Relaxed structures: bilayer PbBi2Se4

The layers stand free in vacuum.

One layer alone (2 Bi, 1 Pb and 4 Se atoms), relaxed in r2SCAN+rVV10:
7
Lattice="4.1865 0 0 -2.0933 3.6256 0 0 0 38.88" pbc="T T F"
Se 0 2.417 20.829
Bi 0 0 22.344
Se 2.093 1.209 24.27
Pb 0 2.417 26.12
Se 0 0 27.97
Bi 2.093 1.209 29.896
Se 0 2.417 31.411
